Relaxed structures from a DFT study of interstitial H near the interface of HfO2/SiO2 on Si0.75Ge0.25(001) strained to Si

They can include metastable forms and reference structures, such as a clean host or a free molecule. Learned potentials proposed many of the starting structures, and made any amorphous part.

A periodic cell (Ge22H5Hf33O130Si100, net moment 1 μB), relaxed in r2SCAN:
290
Lattice="10.8885 0 0 0 10.8885 0 1.0626 -0.3853 38.1647" pbc="T T T"
O 2.839 2.764 0.071
O 8.308 8.133 0.125
Si 4.044 3.862 0.23
Si 9.471 9.27 0.214
Si 1.591 1.749 0.331
Si 1.994 7.058 0.306
Si 4.065 9.387 0.29
Si 7.201 6.98 0.41
Si 7.497 1.801 0.498
Si 9.137 3.569 0.495
Ge 2.821 0.055 1.548
Si 0.238 8.136 1.51
Si 8.507 0.049 1.645
Si 5.67 2.772 1.616
Si 3.064 5.503 1.647
Ge 5.583 8.178 1.639
Ge 8.297 5.388 1.741
Ge 0.064 2.752 1.77
Si 4.288 1.372 2.946
Ge 1.552 4.207 3.007
Si 9.803 6.786 2.971
Si 1.515 9.52 2.979
Ge 7.014 9.61 2.981
Si 6.909 4.088 3.142
Si 4.33 6.802 3.118
Si 9.762 1.29 3.181
Si 5.605 0.038 4.381
Ge 2.926 2.73 4.367
Si 8.34 2.709 4.433
Si 0.195 5.504 4.443
Si 2.907 8.196 4.377
Ge 8.397 8.155 4.358
Si 5.643 5.467 4.522
Si 0.252 10.839 4.477
Si 1.581 1.361 5.813
Si 6.969 1.363 5.761
Si 4.252 4.099 5.794
Si 9.727 4.092 5.787
Si 7.034 6.824 5.832
Si 1.56 6.85 5.764
Si 4.279 9.545 5.777
Si 9.736 9.515 5.784
Ge 8.348 -0.003 7.142
Si 2.959 0.037 7.173
Si 0.201 2.727 7.164
Ge 5.606 2.712 7.152
Ge 2.898 5.475 7.166
Si 8.403 5.467 7.177
Ge 11.062 8.143 7.179
Si 5.649 8.189 7.17
Si 9.729 1.362 8.529
Ge 6.991 4.116 8.549
Si 4.309 6.811 8.549
Si 4.287 1.364 8.593
Si 1.534 4.099 8.554
Si 9.716 6.792 8.606
Si 7.001 9.528 8.567
Ge 1.563 9.562 8.552
Si 5.68 0.016 9.933
Si 11.025 -0.002 9.912
Ge 8.351 2.689 9.95
Si 2.943 2.789 9.9
Si 11.086 5.441 9.95
Si 5.621 5.463 9.947
Si 8.355 8.177 9.944
Ge 2.956 8.162 9.958
Si 1.547 1.388 11.129
Si 9.696 4.104 11.283
Si 1.551 6.796 11.332
Si 6.975 6.822 11.289
Si 4.368 9.545 11.29
Si 6.993 1.329 11.395
Si 4.299 4.107 11.362
Si 9.687 9.539 11.354
Ge 2.947 0.088 12.494
Ge 11.056 2.653 12.535
Si 5.645 2.715 12.748
Si 2.966 5.525 12.704
Ge 8.325 5.46 12.678
Ge 5.669 8.179 12.748
Si 11.086 8.174 12.678
Si 8.329 -0.036 12.789
Ge 1.555 4.061 13.894
Si 1.638 9.588 13.878
Si 9.772 1.302 14.047
Si 4.271 1.31 14.058
Si 6.966 4.089 14.143
Si 9.729 6.835 14.066
Si 4.215 6.909 14.188
Ge 7.026 9.516 14.343
Si 2.634 2.474 15.214
Si 10.894 5.199 15.219
Si 0.537 0.168 15.292
Si 8.714 2.967 15.262
Si 5.827 5.747 15.416
Si 3.25 8.77 15.351
Si 5.039 10.407 15.383
Si 8.234 7.815 15.598
O 1.549 1.372 15.774
O 9.8 4.086 15.829
O 7.046 6.734 15.881
H 0.749 5.812 16.346
O 8.199 2.171 16.638
O 3.117 3.26 16.567
O 11.15 10.235 16.708
H 5.285 -0.038 16.79
O 2.463 8.656 16.837
O 5.132 5.375 16.862
O 8.868 8.027 17.12
Si 1.239 9.341 17.666
Si 7.835 2.637 18.108
Si 2.692 3.337 18.109
O 6.644 3.676 18.106
O 9.971 5.849 18.208
O 1.195 4.034 18.265
Si 5.372 4.694 18.282
O 11.203 8.187 18.349
Si 9.751 7.481 18.355
O 2.654 1.867 18.741
O 9.483 3.222 18.658
H 10.008 2.409 18.846
O 3.94 4.12 18.804
Si 10.682 4.569 18.859
O 1.86 10.248 18.865
O 7.469 1.471 19.107
O 5.934 5.635 19.467
Si 2.002 0.745 19.687
O 8.992 7.73 19.792
O 11.371 1.327 20.01
O 6.652 10.061 20.135
Si 7.511 0.523 20.428
O 10.777 4.716 20.428
O 9.114 0.261 20.598
Si 6.406 5.197 20.965
O 2.826 0.572 21.052
Si 10.367 1.033 21.245
O 7.857 4.517 21.155
Si 9.191 7.992 21.388
Hf 5.989 8.786 21.481
O 5.307 4.163 21.598
O 6.415 6.656 21.688
O 10.373 8.946 21.732
O 7.053 1.226 21.789
O 3.255 5.739 21.826
Hf 9.702 4.468 22.041
O 4.139 8.209 21.993
O 10.011 2.424 22.061
O 9.309 6.577 22.232
O 7.862 8.586 22.218
O 2.872 3.129 22.323
O 1.545 7.675 22.31
Si 3.906 4.354 22.358
O 11.033 0.277 22.499
Si 3.015 7.173 22.524
O 5.395 10.264 22.731
Hf 3.143 1.031 22.967
O 11.299 4.811 23.309
Hf 0.695 9.215 23.285
O 2.58 9.938 23.438
Hf 7.583 6.662 23.522
Hf 6.586 0.842 23.701
O 4.919 1.954 23.732
O 1.577 1.813 23.89
O 3.852 4.591 24.014
O 6.48 5.02 23.978
O 8.865 4.857 24.093
Hf 10.432 1.529 24.155
O 8.408 1.972 24.156
O 3.356 7.208 24.196
O 5.879 7.63 24.194
Hf 1.854 3.821 24.344
Hf 4.428 9.206 24.302
O 11.467 7.816 24.819
Hf 10.436 6.022 24.914
O 10.641 10.585 24.896
O 8.748 7.456 24.959
Hf 5.04 5.925 25.147
O 6.203 10.152 25.06
O 3.698 0.334 25.195
Hf 7.487 3.597 25.176
O 10.994 3.078 25.422
O 1.389 5.476 25.63
O 6.58 1.675 25.698
Hf 4.528 2.193 25.863
O 2.703 3.01 26.071
O 5.582 4.013 26.085
Hf 2.159 7.315 26.183
O 3.715 8.769 26.196
O 6.704 6.272 26.473
O 3.763 6.025 26.669
O 8.589 9.772 26.684
O 9.795 5.988 26.779
Hf 6.789 -0.251 26.933
O 1.445 0.771 27.006
Hf 8.296 7.593 26.959
O 1.275 9.113 27.029
Hf 10.509 10.409 26.961
O 7.996 3.757 27.057
Hf 3.013 10.475 27.068
O 9.914 1.448 27.177
Hf 0.936 2.71 27.331
O 4.705 0.873 27.497
O 6.5 8.797 27.72
Hf 6.508 4.915 28.05
O 1.948 6.902 28.234
O 9.969 7.948 28.181
O 7.265 1.132 28.349
O 10.383 3.909 28.363
Hf 8.872 2.487 28.535
O 2.235 3.789 28.484
O 4.897 3.681 28.616
Hf 3.383 5.463 28.661
O 8.019 6.175 28.705
Hf 9.95 5.847 28.922
O 5.227 6.384 29.005
O 2.758 9.724 29.029
O 10.614 10.332 29.035
Hf 0.831 8.507 29.144
Hf 5.592 1.884 29.352
O 0.918 1.864 29.499
O 7.298 3.471 29.553
Hf 5.764 8.321 29.554
O 5.41 10.477 29.807
O 3.724 1.504 30.037
O 11.066 6.93 30.272
O 9.273 1.878 30.427
Hf 2.351 2.963 30.363
O 2.902 5.107 30.542
O 7.381 8.194 30.529
Hf 10.895 0.486 30.748
Hf 3.611 10.36 30.677
O 9.532 4.666 30.891
O 4.397 8.466 31.044
O 0.903 9.357 31.049
O 5.843 2.506 31.386
Hf 7.921 3.24 31.553
O 1.943 0.855 31.75
O 1.045 3.682 31.809
Si 10.567 4.499 32.114
Si 7.705 8.396 32.1
O 3.494 3.371 32.227
O 7.062 4.925 32.222
Hf 11.157 7.864 32.313
O 9.872 0.093 32.433
O 2.384 7.206 32.418
O 9.165 7.833 32.364
O 7.456 9.945 32.465
Hf 2.506 5.177 32.623
Si 4.828 2.594 32.667
O 7.792 1.698 32.776
O 11.226 5.807 32.781
O 3.2 9.831 32.849
O 6.49 7.584 32.912
O 4.259 1.104 33.02
Si 8.397 0.241 33.078
Si 2.742 0.471 33.142
O 4.713 5.937 33.093
Hf 4.043 7.945 33.125
O 9.739 3.58 33.205
Si 6.364 5.93 33.244
O 5.434 3.311 34
O 11.184 8.72 34.096
O 1.916 0.777 34.455
O 2.431 5.182 34.58
O 8.251 0.057 34.699
O 7.175 5.828 34.655
Si 9.964 3.425 34.873
O 3.404 7.594 34.974
O 11.494 2.877 35.199
O 8.771 2.497 35.404
O 9.627 4.906 35.409
O 9.246 7.461 35.392
O 3.476 2.536 35.468
Si 5.103 2.789 35.532
Si 10.743 8.13 35.528
Si 1.944 1.956 35.583
Si 8.477 6.051 35.617
Si 2.426 6.432 35.607
Si 7.792 1.229 35.715
O 6.179 1.553 35.658
O 11.806 6.961 35.871
O 5.437 3.782 36.782
O 10.807 9.2 36.777
O 1.849 1.265 37.041
O 2.832 5.857 37.072
O 7.863 5.972 37.115
O 8.116 0.764 37.215
H 5.781 9.574 37.247
H 10.691 3.614 37.336
O 4.014 7.904 37.973

A periodic cell (Ge22H5Hf33O130Si100, charge -1), relaxed in r2SCAN:
290
Lattice="10.8885 0 0 0 10.8885 0 1.0626 -0.3853 38.1647" pbc="T T T"
O 2.851 2.777 0.096
O 8.315 8.149 0.136
Si 4.058 3.874 0.22
Si 9.485 9.279 0.192
Si 1.602 1.759 0.328
Si 2.005 7.065 0.284
Si 4.076 9.401 0.28
Si 7.211 6.99 0.394
Si 7.511 1.81 0.479
Si 9.151 3.58 0.484
Ge 2.833 0.067 1.542
Si 0.25 8.144 1.493
Si 8.523 0.06 1.629
Si 5.686 2.782 1.604
Si 3.076 5.517 1.634
Ge 5.594 8.188 1.626
Ge 8.307 5.398 1.729
Ge 0.072 2.762 1.765
Si 4.301 1.385 2.935
Ge 1.563 4.221 2.993
Si 9.813 6.799 2.956
Si 1.523 9.528 2.965
Ge 7.025 9.624 2.963
Si 6.92 4.1 3.131
Si 4.339 6.816 3.107
Si 9.77 1.301 3.173
Ge 8.406 8.168 4.343
Si 5.617 0.049 4.369
Ge 2.936 2.745 4.353
Si 8.348 2.721 4.424
Si 0.205 5.516 4.43
Si 2.914 8.208 4.367
Si 0.261 -0.039 4.466
Si 5.653 5.48 4.51
Si 1.591 1.375 5.798
Si 6.978 1.375 5.751
Si 4.261 4.113 5.783
Si 9.737 4.104 5.775
Si 7.044 6.838 5.819
Si 1.568 6.861 5.752
Si 9.743 9.527 5.772
Si 4.288 9.557 5.764
Ge 8.357 0.01 7.134
Ge 5.612 2.724 7.143
Si 2.966 0.049 7.162
Si 0.21 2.738 7.155
Ge 2.906 5.488 7.159
Si 8.41 5.479 7.167
Si 5.657 8.201 7.161
Ge 11.069 8.154 7.168
Si 9.736 1.377 8.524
Si 1.542 4.11 8.545
Ge 6.999 4.127 8.538
Si 4.315 6.827 8.543
Ge 1.569 9.574 8.539
Si 4.292 1.377 8.585
Si 9.723 6.804 8.598
Si 7.007 9.542 8.558
Si 5.686 0.03 9.932
Si 11.035 0.007 9.908
Ge 8.357 2.706 9.948
Si 2.945 2.798 9.899
Si 5.63 5.474 9.942
Si 11.094 5.451 9.948
Si 8.356 8.188 9.94
Ge 2.959 8.181 9.955
Si 1.551 1.399 11.132
Si 9.701 4.117 11.286
Si 1.559 6.809 11.327
Si 6.979 6.836 11.288
Si 9.691 9.546 11.349
Si 4.369 9.565 11.293
Si 6.996 1.347 11.393
Si 4.305 4.119 11.356
Ge 2.953 0.11 12.513
Ge 11.054 2.659 12.546
Si 2.975 5.538 12.708
Ge 8.329 5.481 12.691
Si 11.089 8.181 12.68
Si 8.327 -0.025 12.793
Si 5.653 2.734 12.76
Ge 5.672 8.187 12.757
Ge 1.561 4.074 13.884
Si 1.638 9.594 13.875
Si 4.28 1.336 14.084
Si 9.758 1.316 14.058
Si 9.734 6.853 14.082
Si 6.977 4.108 14.152
Si 4.229 6.908 14.206
Ge 7.024 9.525 14.35
Si 2.631 2.506 15.243
Si 10.911 5.21 15.228
Si 0.53 0.17 15.299
Si 8.692 2.96 15.31
Si 3.242 8.773 15.367
Si 5.045 10.42 15.407
Si 5.833 5.744 15.467
Si 8.241 7.839 15.633
O 1.554 1.373 15.717
O 9.808 4.091 15.762
O 7.053 6.751 15.883
H 0.8 5.817 16.326
O 8.123 2.17 16.616
O 3.04 3.286 16.597
O 11.175 10.25 16.703
H 5.292 -0.035 16.811
O 2.451 8.656 16.826
O 5.131 5.364 16.882
O 8.883 8.106 17.116
Si 1.259 9.38 17.7
O 6.365 3.407 18.049
Si 7.813 2.666 18.137
Si 2.534 3.37 18.142
O 10.031 5.939 18.104
O 1.006 3.967 18.187
Si 5.283 4.583 18.29
Si 9.767 7.514 18.363
O 11.197 8.268 18.381
O 9.119 3.566 18.508
O 2.615 1.907 18.78
O 3.769 4.229 18.794
Si 10.439 4.501 18.764
O 1.959 10.277 18.836
O 7.52 1.404 19.07
O 5.975 5.485 19.441
Si 2.011 0.751 19.738
O 8.971 7.722 19.779
O 11.422 1.215 20.134
O 6.596 10.051 20.125
O 10.673 4.737 20.328
Si 7.533 0.492 20.41
H 9.373 2.33 20.509
O 9.059 0.071 20.737
O 2.936 0.564 21.045
Si 6.375 5.149 20.981
Si 10.18 1.247 21.194
O 7.811 4.505 21.304
Si 9.19 7.986 21.375
Hf 5.986 8.786 21.474
O 5.246 4.135 21.595
O 6.355 6.637 21.65
O 10.4 8.894 21.703
O 7.002 1.23 21.754
O 3.238 5.76 21.83
Hf 9.734 4.437 21.984
O 4.141 8.224 22.067
O 9.304 6.568 22.227
O 7.846 8.551 22.207
O 2.802 3.147 22.338
O 1.547 7.725 22.324
O 10.337 2.562 22.437
Si 3.857 4.36 22.359
O 10.827 0.308 22.521
Si 2.992 7.186 22.542
O 5.381 10.271 22.729
Hf 3.141 1.029 22.954
O 11.326 4.942 23.293
Hf 0.653 9.303 23.252
O 2.578 9.967 23.447
Hf 7.58 6.61 23.466
Hf 6.568 0.853 23.655
O 4.892 1.968 23.737
O 1.622 1.758 23.972
O 3.821 4.588 24.016
O 6.461 4.987 23.978
O 8.864 4.858 24.113
Hf 10.437 1.503 24.187
O 8.381 1.942 24.161
O 3.339 7.197 24.218
O 5.874 7.597 24.187
Hf 1.796 3.815 24.301
Hf 4.433 9.185 24.272
O 11.469 7.841 24.808
Hf 10.445 6.06 24.859
O 8.713 7.448 24.928
O 10.693 10.51 24.924
O 6.231 10.137 25.023
Hf 5.03 5.916 25.132
O 3.739 0.328 25.227
Hf 7.51 3.592 25.15
O 11.005 3.122 25.424
O 1.373 5.487 25.642
O 6.56 1.665 25.702
Hf 4.531 2.211 25.859
O 2.712 3.033 26.063
O 5.594 4.012 26.1
Hf 2.148 7.319 26.147
O 3.717 8.772 26.184
O 6.692 6.279 26.483
O 3.765 6.026 26.67
O 8.598 9.761 26.671
O 9.783 6.011 26.759
Hf 6.82 -0.241 26.877
Hf 8.298 7.58 26.914
Hf 10.524 10.39 26.942
O 1.456 0.779 27.02
O 1.293 9.116 27.043
O 9.919 1.441 27.136
O 7.998 3.747 27.052
Hf 3.026 10.476 27.05
Hf 0.955 2.727 27.288
O 4.678 0.912 27.519
O 6.477 8.831 27.706
Hf 6.509 4.911 28.031
O 1.937 6.897 28.233
O 9.981 7.962 28.166
O 7.265 1.123 28.336
O 10.388 3.905 28.351
Hf 8.88 2.478 28.5
O 2.238 3.799 28.483
O 4.903 3.678 28.626
Hf 3.38 5.48 28.638
O 8.028 6.161 28.702
Hf 9.961 5.857 28.871
O 5.226 6.394 29.007
O 2.785 9.713 29.024
O 10.626 10.337 29.042
Hf 0.842 8.509 29.128
Hf 5.595 1.873 29.338
O 0.927 1.871 29.52
O 7.304 3.453 29.543
Hf 5.767 8.332 29.529
O 5.409 10.488 29.826
O 3.731 1.506 30.064
Hf 2.366 2.972 30.348
O 11.055 6.94 30.271
O 9.272 1.868 30.413
O 2.908 5.12 30.541
O 7.385 8.21 30.513
Hf 10.902 0.493 30.734
Hf 3.605 10.36 30.672
O 9.539 4.648 30.899
O 4.41 8.467 31.05
O 0.938 9.357 31.046
O 5.857 2.499 31.391
Hf 7.932 3.234 31.519
O 1.956 0.848 31.769
O 1.064 3.685 31.813
Si 10.581 4.495 32.11
Si 7.712 8.409 32.079
O 3.509 3.381 32.229
O 7.082 4.921 32.22
Hf 11.163 7.863 32.275
O 9.886 0.092 32.436
O 2.392 7.211 32.418
O 9.171 7.851 32.362
O 7.46 9.956 32.462
Hf 2.513 5.181 32.598
Si 4.84 2.601 32.663
O 7.816 1.712 32.787
O 11.233 5.809 32.776
O 6.507 7.589 32.901
O 3.23 9.836 32.873
Si 8.411 0.248 33.066
Si 2.76 0.473 33.149
O 4.269 1.125 33.063
O 4.732 5.939 33.091
Hf 4.06 7.947 33.098
O 9.774 3.577 33.221
Si 6.381 5.935 33.226
O 5.446 3.322 34.002
O 11.205 8.712 34.082
O 1.934 0.777 34.471
O 2.441 5.182 34.572
O 7.192 5.835 34.647
O 8.262 0.06 34.695
Si 9.985 3.43 34.872
O 3.426 7.599 34.973
O 11.511 2.882 35.226
O 8.797 2.501 35.426
O 9.641 4.906 35.426
O 9.266 7.462 35.4
O 3.492 2.544 35.497
Si 5.118 2.799 35.522
Si 10.768 8.129 35.507
Si 1.961 1.961 35.583
Si 8.492 6.054 35.602
Si 2.448 6.437 35.584
Si 7.808 1.235 35.701
O 6.197 1.567 35.669
O 11.83 6.971 35.888
O 5.45 3.79 36.783
O 10.819 9.205 36.764
O 1.863 1.269 37.05
O 2.856 5.86 37.06
O 7.872 5.983 37.107
O 8.125 0.762 37.21
H 5.793 9.591 37.24
H 10.723 3.639 37.339
O 4.022 7.92 37.974

A periodic cell (Ge22H5Hf33O130Si100, charge -1), relaxed in r2SCAN:
290
Lattice="10.8885 0 0 0 10.8885 0 1.0626 -0.3853 38.1647" pbc="T T T"
O 2.853 2.778 0.094
O 8.322 8.148 0.135
Si 4.06 3.875 0.228
Si 9.489 9.283 0.199
Si 1.605 1.761 0.341
Si 2.012 7.071 0.294
Si 4.084 9.404 0.291
Si 7.216 6.993 0.408
Si 7.515 1.815 0.492
Si 9.157 3.586 0.495
Si 0.259 8.155 1.503
Ge 2.842 0.072 1.554
Si 8.532 0.066 1.64
Si 5.692 2.791 1.616
Si 3.085 5.523 1.644
Ge 5.604 8.197 1.641
Ge 8.318 5.405 1.743
Ge 0.081 2.771 1.778
Si 4.311 1.393 2.949
Ge 1.574 4.229 3.008
Si 9.824 6.809 2.97
Si 1.533 9.537 2.98
Ge 7.037 9.631 2.979
Si 6.93 4.108 3.145
Si 4.349 6.822 3.12
Si 9.78 1.309 3.185
Si 5.632 0.061 4.385
Si 8.362 2.731 4.44
Ge 2.951 2.756 4.371
Si 0.219 5.529 4.445
Si 2.928 8.218 4.382
Ge 8.422 8.179 4.36
Si 0.275 -0.027 4.481
Si 5.667 5.492 4.525
Si 1.606 1.387 5.817
Si 6.993 1.387 5.77
Si 4.277 4.126 5.802
Si 9.752 4.118 5.791
Si 1.583 6.874 5.771
Si 7.059 6.85 5.836
Si 9.76 9.539 5.79
Si 4.303 9.569 5.78
Ge 8.376 0.024 7.155
Si 2.987 0.064 7.181
Ge 5.633 2.741 7.164
Si 0.229 2.757 7.172
Ge 2.924 5.504 7.179
Si 8.429 5.495 7.186
Ge 0.201 8.17 7.189
Si 5.677 8.217 7.179
Si 9.756 1.397 8.542
Si 4.313 1.394 8.605
Si 1.561 4.127 8.568
Ge 7.023 4.142 8.563
Si 4.338 6.843 8.562
Si 9.742 6.821 8.618
Ge 1.592 9.59 8.562
Si 7.028 9.556 8.581
Si 11.06 0.033 9.926
Si 2.968 2.817 9.922
Si 5.714 0.054 9.954
Ge 8.385 2.724 9.976
Si 5.653 5.493 9.964
Si 11.112 5.47 9.972
Ge 2.989 8.199 9.977
Si 8.38 8.205 9.967
Si 1.573 1.423 11.159
Si 9.726 4.135 11.321
Si 1.585 6.828 11.346
Si 7.007 6.845 11.316
Si 4.399 9.589 11.312
Si 7.023 1.369 11.424
Si 4.331 4.137 11.379
Si 9.717 9.579 11.366
Ge 2.985 0.137 12.533
Ge 11.089 2.687 12.588
Ge 8.344 5.483 12.733
Si 2.995 5.551 12.729
Si 11.123 8.219 12.686
Si 8.366 0.007 12.828
Si 5.679 2.755 12.792
Ge 5.711 8.218 12.774
Ge 1.602 4.088 13.938
Si 1.667 9.63 13.893
Si 4.303 1.36 14.112
Si 9.791 1.352 14.107
Si 9.773 6.886 14.069
Si 6.993 4.106 14.217
Si 4.253 6.938 14.201
Ge 7.069 9.547 14.381
Si 10.95 5.271 15.239
Si 0.57 0.204 15.331
Si 2.682 2.532 15.317
Si 8.736 2.988 15.391
Si 3.277 8.796 15.372
Si 5.079 10.44 15.421
Si 5.85 5.79 15.474
Si 8.302 7.845 15.647
O 9.807 4.185 15.739
O 1.606 1.388 15.786
O 7.093 6.777 15.852
H 0.833 5.888 16.334
O 3.143 3.328 16.641
O 11.185 10.229 16.701
H 5.314 -0.017 16.828
O 8.297 2.215 16.753
O 2.497 8.677 16.837
O 5.144 5.516 16.916
O 8.948 8.033 17.139
Si 1.274 9.36 17.691
O 6.254 3.349 17.776
H 10.564 3.004 17.89
O 10.059 5.81 18.095
Si 7.713 2.743 18.19
Si 2.636 3.527 18.193
Si 5.358 4.598 18.228
O 1.338 4.421 18.345
Si 9.852 7.374 18.346
O 11.253 8.21 18.372
Si 10.478 4.271 18.645
O 2.596 2.014 18.784
O 1.943 10.317 18.814
O 8.705 3.767 18.897
O 3.929 4.248 18.876
O 7.299 1.469 19.106
O 6.194 5.367 19.391
Si 2.023 0.813 19.669
O 9.085 7.611 19.794
O 11.396 1.255 20.065
O 6.627 10.034 20.162
O 10.67 4.484 20.28
Si 7.458 0.54 20.398
O 9.058 0.269 20.586
O 2.891 0.591 21.02
Si 6.359 5.151 20.97
Si 10.331 1.01 21.219
Si 9.253 7.924 21.372
Hf 5.973 8.759 21.485
O 5.247 4.114 21.568
O 7.778 4.711 21.599
O 6.201 6.643 21.605
O 10.349 8.977 21.719
O 7.015 1.203 21.803
O 3.236 5.746 21.823
Hf 9.777 4.426 21.919
O 9.971 2.376 22.096
O 4.091 8.247 22.062
O 7.853 8.424 22.146
O 2.82 3.129 22.333
Si 3.864 4.347 22.343
O 9.467 6.56 22.294
O 1.509 7.668 22.317
O 10.999 0.264 22.502
Si 2.979 7.168 22.529
O 5.374 10.251 22.741
Hf 3.119 1.014 22.928
O 11.289 4.766 23.28
Hf 7.57 6.484 23.35
Hf 0.664 9.225 23.275
O 2.554 9.945 23.449
Hf 6.542 0.825 23.691
O 4.87 1.937 23.746
O 1.569 1.786 23.892
O 3.823 4.58 24.006
O 6.43 4.944 24.011
Hf 10.405 1.521 24.114
O 8.849 4.788 24.143
O 5.862 7.555 24.133
O 8.374 1.917 24.188
O 3.309 7.184 24.206
Hf 1.833 3.799 24.329
Hf 4.42 9.149 24.268
Hf 10.39 6.015 24.828
O 11.414 7.825 24.815
O 8.637 7.356 24.88
O 10.619 10.581 24.896
O 6.195 10.106 25.047
Hf 5.027 5.913 25.14
O 3.697 0.311 25.229
Hf 7.491 3.567 25.171
O 10.982 3.041 25.421
O 1.339 5.465 25.593
O 6.543 1.635 25.714
Hf 4.516 2.178 25.878
O 2.69 2.99 26.065
O 5.566 3.985 26.127
Hf 2.116 7.289 26.149
O 3.689 8.737 26.177
O 6.641 6.267 26.505
O 8.581 9.725 26.647
O 3.72 5.993 26.658
O 9.765 5.989 26.728
Hf 6.81 -0.27 26.897
Hf 8.271 7.539 26.876
Hf 10.498 10.383 26.938
O 1.432 0.746 27.019
O 1.261 9.096 27.023
Hf 3.004 10.446 27.047
O 7.971 3.732 27.072
O 9.897 1.418 27.196
Hf 0.916 2.686 27.305
O 4.656 0.88 27.525
O 6.458 8.811 27.715
Hf 6.475 4.885 28.047
O 9.956 7.928 28.15
O 1.896 6.867 28.218
O 10.365 3.892 28.348
O 7.242 1.103 28.351
Hf 8.851 2.472 28.528
O 2.211 3.771 28.477
O 4.87 3.653 28.648
Hf 3.349 5.454 28.639
O 8.007 6.14 28.688
Hf 9.938 5.845 28.867
O 5.192 6.373 29.008
O 2.757 9.68 29.018
O 10.596 10.31 29.035
Hf 11.697 8.49 29.122
Hf 5.57 1.846 29.36
O 0.905 1.847 29.518
Hf 5.745 8.309 29.538
O 7.272 3.438 29.564
O 5.381 10.465 29.833
O 3.702 1.48 30.069
O 11.026 6.926 30.267
O 9.254 1.853 30.43
Hf 2.342 2.954 30.352
O 2.87 5.103 30.536
O 7.362 8.189 30.524
Hf 10.878 0.469 30.737
Hf 3.57 10.333 30.673
O 9.518 4.632 30.897
O 0.916 9.34 31.039
O 4.385 8.446 31.051
O 5.836 2.472 31.403
Hf 7.91 3.22 31.541
O 1.925 0.831 31.773
O 1.042 3.663 31.815
Si 10.56 4.478 32.109
Si 7.692 8.391 32.091
O 3.493 3.37 32.225
O 7.06 4.907 32.234
Hf 11.145 7.848 32.282
O 9.866 0.069 32.438
O 2.374 7.194 32.419
O 9.153 7.833 32.365
O 7.443 9.937 32.474
Hf 2.493 5.166 32.608
Si 4.817 2.583 32.673
O 7.799 1.693 32.797
O 11.216 5.793 32.77
O 6.486 7.573 32.912
O 3.203 9.82 32.868
Si 8.394 0.229 33.08
O 4.24 1.109 33.068
O 4.712 5.925 33.1
Hf 4.04 7.932 33.107
Si 2.733 0.456 33.155
O 9.751 3.567 33.223
Si 6.361 5.92 33.244
O 5.428 3.306 34.006
O 11.189 8.698 34.083
O 1.915 0.763 34.48
O 2.422 5.176 34.578
O 8.25 0.048 34.708
O 7.175 5.825 34.66
Si 9.971 3.421 34.878
O 3.405 7.592 34.974
O 11.497 2.871 35.225
O 8.781 2.492 35.425
O 9.627 4.899 35.425
O 9.251 7.457 35.401
O 3.478 2.534 35.496
Si 5.105 2.788 35.533
Si 10.753 8.123 35.515
Si 1.947 1.95 35.593
Si 8.48 6.048 35.615
Si 2.43 6.429 35.596
Si 7.797 1.226 35.715
O 6.184 1.555 35.675
O 11.811 6.959 35.89
O 5.445 3.785 36.783
O 10.814 9.203 36.764
O 1.857 1.266 37.062
O 2.849 5.865 37.07
O 7.87 5.98 37.122
O 8.121 0.765 37.223
H 10.723 3.642 37.346
H 5.8 9.594 37.251
O 4.034 7.92 37.975
